Relaxed structures from a DFT study of an N vacancy near the interface of pseudomorphic Al0.25Ga0.75N on GaN(0001)

They can include metastable forms and reference structures, such as a clean host or a free molecule. Learned potentials proposed many of the starting structures, and made any amorphous part.

A periodic cell (Al20Ga140N159, charge -1), relaxed in HSE06:
319
Lattice="12.7344 0 0 0 11.0283 0 0 0 25.7721" pbc="T T T"
N 3.16 1.839 0.675
N 6.342 1.83 0.716
N 9.529 1.822 0.658
N 12.712 1.799 0.678
N 1.555 4.574 0.698
N 4.74 4.582 0.724
N 7.924 4.584 0.707
N 11.099 4.592 0.677
N 3.156 7.334 0.727
N 6.348 7.345 0.671
N 9.533 7.342 0.71
N 12.728 7.33 0.674
N 1.577 10.092 0.716
N 4.752 10.103 0.72
N 7.943 10.097 0.713
N 11.127 10.081 0.71
Ga 1.579 0.909 1.341
Ga 7.941 0.913 1.341
Ga 11.116 0.898 1.329
Ga 12.682 3.644 1.287
Ga 9.521 3.658 1.327
Ga 7.936 6.425 1.342
Ga 11.134 6.423 1.337
Ga 6.347 9.179 1.347
Ga 4.74 0.921 1.357
Ga 3.135 3.671 1.376
Ga 6.335 3.668 1.357
Ga 1.567 6.394 1.379
Ga 4.761 6.426 1.351
Ga 3.165 9.174 1.363
Ga 9.534 9.175 1.355
Ga 12.724 9.159 1.354
N 12.603 3.596 3.181
N 1.581 0.909 3.292
N 4.735 0.932 3.313
N 7.932 0.911 3.293
N 11.102 0.871 3.279
N 3.109 3.697 3.336
N 6.328 3.672 3.302
N 9.496 3.654 3.276
N 1.581 6.357 3.34
N 4.77 6.433 3.298
N 7.944 6.427 3.296
N 11.14 6.423 3.29
N -0.001 9.151 3.312
N 3.17 9.174 3.307
N 6.348 9.191 3.301
N 9.533 9.171 3.303
Ga 6.342 1.838 3.939
Ga 9.531 1.821 3.927
Ga 12.693 1.799 3.899
Ga 4.733 4.596 3.949
Ga 7.926 4.586 3.935
Ga 11.094 4.573 3.897
Ga 9.549 7.334 3.936
Ga 6.357 7.353 3.943
Ga 1.584 10.102 3.943
Ga 4.754 10.117 3.945
Ga 7.947 10.102 3.936
Ga 11.137 10.073 3.939
Ga 3.145 1.874 3.979
Ga 0.02 7.302 3.977
Ga 3.167 7.327 3.953
Ga 1.4 4.478 4.056
N 9.55 1.822 5.881
N 12.706 1.787 5.851
N 6.37 1.853 5.894
N 3.148 1.986 5.933
N 4.846 4.635 5.888
N 7.973 4.599 5.889
N 11.104 4.593 5.85
N 0.118 7.258 5.931
N 9.587 7.345 5.89
N 3.258 7.418 5.891
N 6.407 7.385 5.895
N 1.608 10.13 5.896
N 7.974 10.114 5.891
N 11.169 10.063 5.893
N 4.781 10.175 5.9
Ga 0.083 3.713 6.251
Ga 7.956 0.922 6.523
Ga 11.145 0.892 6.513
Ga 1.593 0.961 6.516
Ga 4.743 1.001 6.531
Ga 6.385 3.689 6.53
Ga 9.56 3.666 6.514
Ga 7.989 6.437 6.521
Ga 11.196 6.413 6.513
Ga 4.818 6.463 6.527
Ga 0.05 9.139 6.525
Ga 3.203 9.226 6.532
Ga 6.37 9.223 6.525
Ga 9.565 9.179 6.525
Ga 3.139 3.961 6.603
Ga 1.819 6.274 6.607
N 0.063 3.71 8.351
N 1.61 0.931 8.477
N 4.791 0.938 8.488
N 7.971 0.929 8.482
N 11.158 0.929 8.472
N 6.395 3.69 8.494
N 9.577 3.681 8.473
N 7.982 6.443 8.481
N 11.166 6.444 8.475
N 4.803 6.452 8.495
N 0.017 9.201 8.482
N 3.205 9.213 8.496
N 6.383 9.207 8.485
N 9.566 9.198 8.486
N 3.229 3.684 8.564
N 1.62 6.475 8.568
Ga 9.568 1.846 9.103
Ga 0.023 1.881 9.055
Ga 3.199 1.852 9.119
Ga 6.381 1.852 9.118
Ga 1.619 4.614 9.112
Ga 4.809 4.616 9.14
Ga 7.991 4.605 9.113
Ga 11.198 4.593 9.055
Ga 0.019 7.367 9.118
Ga 3.216 7.377 9.141
Ga 6.393 7.367 9.114
Ga 9.577 7.354 9.109
Ga 1.604 10.126 9.112
Ga 4.794 10.132 9.116
Ga 7.975 10.12 9.114
Ga 11.165 10.122 9.106
N 0.013 1.855 11.04
N 11.166 4.6 11.04
N 3.197 1.841 11.084
N 6.382 1.846 11.081
N 9.564 1.846 11.063
N 1.605 4.604 11.085
N 4.799 4.613 11.1
N 7.983 4.606 11.075
N 0.008 7.366 11.082
N 3.21 7.367 11.101
N 6.388 7.365 11.075
N 9.568 7.357 11.073
N 1.601 10.122 11.077
N 4.795 10.123 11.08
N 7.973 10.12 11.076
N 11.159 10.122 11.07
Ga 1.599 0.934 11.698
Ga 4.787 0.931 11.714
Ga 7.977 0.929 11.707
Ga 11.16 0.934 11.69
Ga 0.015 3.685 11.691
Ga 3.198 3.683 11.703
Ga 6.389 3.686 11.704
Ga 9.577 3.684 11.692
Ga 1.604 6.445 11.702
Ga 4.8 6.449 11.723
Ga 7.976 6.444 11.708
Ga 11.161 6.434 11.697
Ga 0.012 9.198 11.709
Ga 3.198 9.208 11.704
Ga 6.383 9.199 11.711
Ga 9.568 9.198 11.692
N 0.007 3.681 13.646
N 9.561 9.196 13.646
N 1.626 0.945 13.668
N 4.756 0.943 13.679
N 8 0.942 13.672
N 11.123 0.944 13.662
N 3.194 3.648 13.674
N 9.563 3.648 13.663
N 6.38 3.681 13.655
N 1.572 6.458 13.673
N 4.818 6.459 13.685
N 7.939 6.457 13.674
N 11.181 6.452 13.667
N 0.008 9.163 13.675
N 3.192 9.201 13.656
N 6.377 9.162 13.676
Ga 0.007 1.846 14.283
Al 3.19 1.845 14.268
Ga 6.378 1.845 14.287
Al 9.562 1.845 14.264
Ga 1.599 4.6 14.28
Ga 4.786 4.599 14.286
Ga 7.971 4.599 14.284
Ga 11.153 4.598 14.283
Al 0.008 7.356 14.266
Ga 3.191 7.361 14.285
Al 6.379 7.359 14.277
Ga 9.562 7.358 14.282
Ga 1.6 10.118 14.285
Ga 4.783 10.115 14.289
Ga 7.971 10.114 14.284
Ga 11.149 10.117 14.28
N 3.186 1.84 16.168
N 9.555 1.841 16.164
N 0.002 1.875 16.243
N 6.371 1.875 16.246
N 1.564 4.58 16.242
N 4.809 4.58 16.246
N 7.933 4.58 16.244
N 11.176 4.58 16.243
N 0.002 7.354 16.166
N 3.187 7.39 16.246
N 6.372 7.355 16.173
N 9.555 7.39 16.242
N 1.625 10.095 16.245
N 4.749 10.094 16.248
N 7.993 10.094 16.244
N 11.114 10.095 16.241
Ga 1.601 0.925 16.845
Ga 4.77 0.925 16.846
Ga 7.97 0.925 16.844
Ga 11.137 0.925 16.844
Al 0.002 3.678 16.84
Ga 3.185 3.67 16.843
Al 6.37 3.678 16.841
Ga 9.554 3.669 16.844
Ga 1.587 6.439 16.843
Ga 4.785 6.439 16.846
Ga 7.956 6.439 16.846
Ga 11.153 6.439 16.843
Ga 0.002 9.184 16.842
Al 3.185 9.192 16.842
Ga 6.37 9.185 16.848
Al 9.553 9.192 16.84
N 6.363 3.674 18.735
N 12.731 3.674 18.733
N 3.181 9.189 18.736
N 9.547 9.188 18.733
N 1.621 0.936 18.803
N 4.739 0.936 18.804
N 7.987 0.936 18.803
N 11.106 0.935 18.802
N 3.18 3.637 18.802
N 9.546 3.636 18.803
N 1.556 6.45 18.802
N 4.804 6.451 18.804
N 7.923 6.45 18.804
N 11.171 6.45 18.802
N 6.364 9.151 18.806
N 12.731 9.151 18.801
Al 3.18 1.836 19.406
Ga 6.363 1.844 19.409
Al 9.546 1.835 19.405
Ga 12.73 1.843 19.407
Ga 1.581 4.589 19.407
Ga 4.778 4.59 19.409
Ga 7.947 4.589 19.408
Ga 11.145 4.589 19.406
Ga 3.18 7.358 19.409
Al 6.362 7.35 19.409
Ga 9.547 7.358 19.407
Al 12.731 7.35 19.404
Ga 1.595 10.102 19.408
Ga 4.764 10.104 19.411
Ga 7.962 10.103 19.409
Ga 11.132 10.102 19.406
N 3.175 1.833 21.294
N 9.539 1.831 21.292
N 6.356 7.347 21.299
N 12.727 7.347 21.292
N 6.356 1.87 21.366
N 12.725 1.867 21.363
N 1.549 4.571 21.363
N 4.797 4.572 21.366
N 7.913 4.571 21.364
N 11.163 4.572 21.363
N 3.175 7.384 21.366
N 9.54 7.384 21.363
N 1.616 10.083 21.365
N 4.733 10.085 21.369
N 7.981 10.085 21.366
N 11.101 10.081 21.363
Ga 1.592 0.915 21.969
Ga 4.756 0.918 21.976
Ga 7.954 0.918 21.973
Ga 11.123 0.914 21.966
Ga 3.173 3.661 21.972
Al 6.353 3.671 21.975
Ga 9.537 3.66 21.966
Al 12.723 3.669 21.968
Ga 1.575 6.432 21.971
Ga 4.771 6.431 21.978
Ga 7.94 6.432 21.973
Ga 11.141 6.435 21.968
Al 3.174 9.182 21.978
Ga 6.356 9.176 21.976
Al 9.54 9.184 21.973
Ga 12.726 9.174 21.973
N 1.617 0.925 23.921
N 4.723 0.931 23.93
N 7.973 0.929 23.926
N 11.087 0.922 23.917
N 3.166 3.627 23.923
N 9.526 3.625 23.916
N 6.344 3.668 23.867
N 12.715 3.664 23.857
N 1.543 6.443 23.923
N 4.792 6.443 23.934
N 7.908 6.445 23.926
N 11.164 6.45 23.919
N 6.35 9.143 23.93
N 12.722 9.138 23.927
N 3.17 9.178 23.871
N 9.534 9.181 23.864
Al 3.166 1.833 24.549
Ga 6.348 1.835 24.539
Al 9.533 1.826 24.535
Ga 12.718 1.822 24.514
Ga 1.569 4.582 24.529
Ga 4.756 4.582 24.545
Ga 7.933 4.583 24.532
Ga 11.121 4.587 24.512
Ga 3.164 7.344 24.547
Al 6.35 7.344 24.547
Ga 9.536 7.348 24.534
Al 12.724 7.339 24.548
Ga 1.582 10.095 24.539
Ga 4.754 10.1 24.542
Ga 7.948 10.097 24.536
Ga 11.125 10.091 24.534

A periodic cell (Al20Ga140N159, charge -2, net moment 1 μB), relaxed in HSE06:
319
Lattice="12.7344 0 0 0 11.0283 0 0 0 25.7721" pbc="T T T"
N 3.159 1.84 0.674
N 6.341 1.83 0.715
N 9.528 1.822 0.657
N 12.712 1.799 0.677
N 1.554 4.574 0.697
N 4.739 4.582 0.724
N 7.923 4.585 0.706
N 11.098 4.592 0.675
N 3.156 7.334 0.726
N 6.347 7.345 0.67
N 9.532 7.342 0.709
N 12.727 7.33 0.673
N 1.577 10.092 0.715
N 4.751 10.103 0.72
N 7.943 10.097 0.712
N 11.127 10.081 0.709
Ga 1.579 0.909 1.34
Ga 7.94 0.913 1.339
Ga 11.115 0.897 1.328
Ga 12.681 3.644 1.285
Ga 9.52 3.658 1.326
Ga 7.935 6.425 1.341
Ga 11.133 6.423 1.337
Ga 6.346 9.179 1.346
Ga 4.739 0.921 1.356
Ga 3.133 3.671 1.376
Ga 6.334 3.668 1.357
Ga 1.566 6.394 1.378
Ga 4.76 6.426 1.35
Ga 3.164 9.174 1.363
Ga 9.533 9.175 1.354
Ga 12.723 9.159 1.353
N 12.601 3.595 3.178
N 1.581 0.909 3.291
N 4.734 0.932 3.311
N 7.932 0.911 3.291
N 11.101 0.871 3.277
N 3.108 3.697 3.335
N 6.327 3.673 3.3
N 9.496 3.654 3.274
N 1.58 6.358 3.337
N 4.769 6.433 3.297
N 7.944 6.427 3.294
N 11.14 6.423 3.288
N -0.001 9.151 3.31
N 3.169 9.174 3.306
N 6.347 9.191 3.299
N 9.533 9.171 3.301
Ga 6.342 1.837 3.939
Ga 9.531 1.821 3.926
Ga 12.693 1.799 3.897
Ga 4.732 4.596 3.949
Ga 7.926 4.586 3.935
Ga 11.093 4.573 3.896
Ga 9.548 7.334 3.935
Ga 6.357 7.353 3.942
Ga 1.583 10.102 3.942
Ga 4.753 10.117 3.944
Ga 7.947 10.102 3.935
Ga 11.137 10.073 3.938
Ga 3.144 1.874 3.979
Ga 0.02 7.302 3.977
Ga 3.166 7.327 3.952
Ga 1.397 4.479 4.056
N 12.707 1.789 5.848
N 11.103 4.593 5.848
N 9.55 1.822 5.879
N 6.37 1.853 5.892
N 3.148 1.986 5.932
N 4.846 4.635 5.887
N 7.972 4.599 5.887
N 0.118 7.258 5.93
N 9.587 7.345 5.888
N 3.257 7.415 5.89
N 6.407 7.385 5.893
N 1.608 10.13 5.894
N 7.974 10.114 5.889
N 11.169 10.064 5.891
N 4.78 10.174 5.898
Ga 0.083 3.715 6.249
Ga 7.956 0.922 6.523
Ga 11.145 0.893 6.513
Ga 1.594 0.961 6.515
Ga 4.743 1 6.531
Ga 6.385 3.689 6.53
Ga 9.56 3.666 6.514
Ga 7.989 6.437 6.521
Ga 11.196 6.414 6.513
Ga 4.819 6.464 6.527
Ga 0.051 9.138 6.525
Ga 3.202 9.224 6.532
Ga 6.37 9.224 6.525
Ga 9.565 9.179 6.524
Ga 3.139 3.961 6.606
Ga 1.818 6.271 6.607
N 0.065 3.711 8.347
N 1.611 0.932 8.475
N 4.792 0.938 8.487
N 7.972 0.929 8.48
N 11.159 0.93 8.469
N 6.396 3.69 8.493
N 9.578 3.681 8.471
N 7.983 6.443 8.479
N 11.167 6.444 8.472
N 4.804 6.452 8.493
N 0.018 9.201 8.481
N 3.205 9.212 8.494
N 6.383 9.206 8.483
N 9.567 9.198 8.484
N 3.232 3.684 8.566
N 1.621 6.475 8.567
Ga 9.569 1.846 9.103
Ga 0.024 1.883 9.055
Ga 3.2 1.851 9.12
Ga 6.383 1.852 9.119
Ga 1.621 4.614 9.113
Ga 4.811 4.616 9.142
Ga 7.992 4.605 9.113
Ga 11.199 4.593 9.055
Ga 0.02 7.367 9.118
Ga 3.217 7.378 9.142
Ga 6.393 7.367 9.115
Ga 9.578 7.354 9.11
Ga 1.604 10.127 9.112
Ga 4.795 10.131 9.117
Ga 7.976 10.12 9.115
Ga 11.165 10.122 9.106
N 0.013 1.856 11.039
N 11.167 4.6 11.039
N 3.198 1.841 11.084
N 6.383 1.846 11.08
N 9.564 1.846 11.062
N 1.606 4.604 11.084
N 4.8 4.613 11.1
N 7.983 4.606 11.075
N 0.009 7.366 11.081
N 3.21 7.367 11.1
N 6.389 7.365 11.074
N 9.569 7.357 11.072
N 1.601 10.122 11.076
N 4.795 10.123 11.08
N 7.973 10.12 11.075
N 11.16 10.122 11.069
Ga 1.599 0.935 11.699
Ga 4.787 0.93 11.715
Ga 7.977 0.93 11.707
Ga 11.161 0.935 11.691
Ga 0.015 3.685 11.692
Ga 3.199 3.683 11.704
Ga 6.39 3.686 11.705
Ga 9.578 3.684 11.693
Ga 1.604 6.445 11.703
Ga 4.8 6.449 11.724
Ga 7.976 6.444 11.709
Ga 11.161 6.434 11.698
Ga 0.012 9.199 11.71
Ga 3.198 9.208 11.705
Ga 6.383 9.199 11.712
Ga 9.568 9.198 11.693
N 0.009 3.681 13.646
N 9.562 9.195 13.647
N 1.627 0.945 13.67
N 4.756 0.943 13.68
N 8.001 0.942 13.673
N 11.124 0.944 13.662
N 3.195 3.648 13.675
N 9.565 3.648 13.664
N 6.381 3.681 13.656
N 1.572 6.458 13.674
N 4.819 6.459 13.686
N 7.94 6.457 13.675
N 11.182 6.452 13.668
N 0.009 9.163 13.676
N 3.193 9.201 13.656
N 6.378 9.162 13.677
Ga 0.008 1.846 14.284
Al 3.19 1.845 14.269
Ga 6.378 1.845 14.289
Al 9.562 1.845 14.265
Ga 1.6 4.6 14.281
Ga 4.787 4.599 14.287
Ga 7.971 4.599 14.285
Ga 11.154 4.598 14.284
Al 0.008 7.356 14.267
Ga 3.192 7.362 14.287
Al 6.379 7.359 14.277
Ga 9.563 7.359 14.283
Ga 1.6 10.117 14.286
Ga 4.784 10.115 14.291
Ga 7.972 10.114 14.285
Ga 11.15 10.117 14.282
N 3.186 1.84 16.169
N 9.555 1.841 16.165
N 0.002 1.875 16.245
N 6.371 1.875 16.248
N 1.564 4.579 16.244
N 4.809 4.58 16.248
N 7.933 4.58 16.246
N 11.176 4.58 16.245
N 0.002 7.354 16.167
N 3.187 7.39 16.248
N 6.372 7.355 16.174
N 9.555 7.39 16.245
N 1.625 10.095 16.247
N 7.993 10.094 16.246
N 11.114 10.095 16.244
N 4.748 10.094 16.25
Ga 1.601 0.925 16.846
Ga 4.77 0.925 16.847
Ga 7.97 0.925 16.845
Ga 11.137 0.925 16.844
Al 0.003 3.678 16.841
Ga 3.185 3.67 16.844
Al 6.37 3.678 16.842
Ga 9.554 3.669 16.845
Ga 1.587 6.439 16.844
Ga 4.785 6.44 16.846
Ga 7.956 6.439 16.847
Ga 11.153 6.439 16.844
Ga 0.002 9.184 16.843
Al 3.185 9.192 16.843
Ga 6.37 9.184 16.849
Al 9.553 9.192 16.841
N 6.363 3.674 18.736
N 12.731 3.674 18.735
N 3.181 9.188 18.737
N 9.547 9.188 18.735
N 1.621 0.936 18.805
N 4.739 0.936 18.807
N 7.988 0.936 18.805
N 11.106 0.935 18.804
N 3.18 3.636 18.805
N 9.547 3.636 18.805
N 1.556 6.45 18.804
N 4.805 6.45 18.806
N 7.923 6.45 18.806
N 11.172 6.45 18.804
N 6.364 9.151 18.809
N 12.732 9.15 18.803
Al 3.18 1.836 19.407
Ga 6.363 1.844 19.409
Al 9.546 1.835 19.405
Ga 12.73 1.843 19.407
Ga 1.581 4.589 19.407
Ga 4.778 4.59 19.409
Ga 7.947 4.589 19.408
Ga 11.145 4.589 19.406
Al 6.362 7.35 19.41
Al 12.731 7.35 19.405
Ga 3.18 7.358 19.409
Ga 9.547 7.358 19.407
Ga 1.595 10.102 19.408
Ga 4.764 10.104 19.411
Ga 7.962 10.103 19.409
Ga 11.132 10.102 19.406
N 3.175 1.833 21.295
N 9.538 1.831 21.293
N 6.355 7.347 21.3
N 12.726 7.347 21.293
N 6.355 1.871 21.368
N 12.724 1.867 21.365
N 1.548 4.571 21.365
N 4.796 4.572 21.367
N 7.912 4.571 21.366
N 11.163 4.571 21.364
N 3.175 7.384 21.368
N 9.54 7.384 21.365
N 1.616 10.083 21.367
N 4.732 10.085 21.37
N 7.981 10.085 21.368
N 11.1 10.081 21.364
Ga 1.592 0.915 21.969
Ga 4.755 0.918 21.976
Ga 7.954 0.917 21.972
Ga 11.122 0.914 21.965
Ga 3.172 3.661 21.971
Al 6.353 3.671 21.975
Ga 9.536 3.66 21.965
Al 12.723 3.669 21.968
Ga 1.574 6.432 21.971
Ga 4.771 6.431 21.978
Ga 7.94 6.432 21.972
Ga 11.141 6.435 21.967
Al 3.173 9.182 21.978
Ga 6.356 9.176 21.975
Al 9.539 9.184 21.972
Ga 12.725 9.174 21.973
N 1.617 0.925 23.922
N 4.722 0.931 23.931
N 7.973 0.929 23.926
N 11.087 0.922 23.917
N 3.166 3.627 23.924
N 9.526 3.624 23.916
N 6.343 3.668 23.867
N 12.714 3.664 23.857
N 1.543 6.443 23.924
N 4.792 6.443 23.934
N 7.907 6.445 23.927
N 11.163 6.45 23.919
N 6.35 9.142 23.931
N 12.722 9.138 23.927
N 3.17 9.177 23.871
N 9.534 9.18 23.863
Al 3.165 1.833 24.549
Ga 6.347 1.835 24.538
Al 9.532 1.826 24.535
Ga 12.717 1.821 24.512
Ga 1.569 4.582 24.528
Ga 4.755 4.582 24.545
Ga 7.932 4.583 24.531
Ga 11.12 4.587 24.511
Ga 3.163 7.344 24.547
Al 6.349 7.344 24.547
Ga 9.535 7.348 24.533
Al 12.724 7.339 24.548
Ga 1.582 10.095 24.538
Ga 4.753 10.099 24.541
Ga 7.947 10.097 24.535
Ga 11.124 10.091 24.533
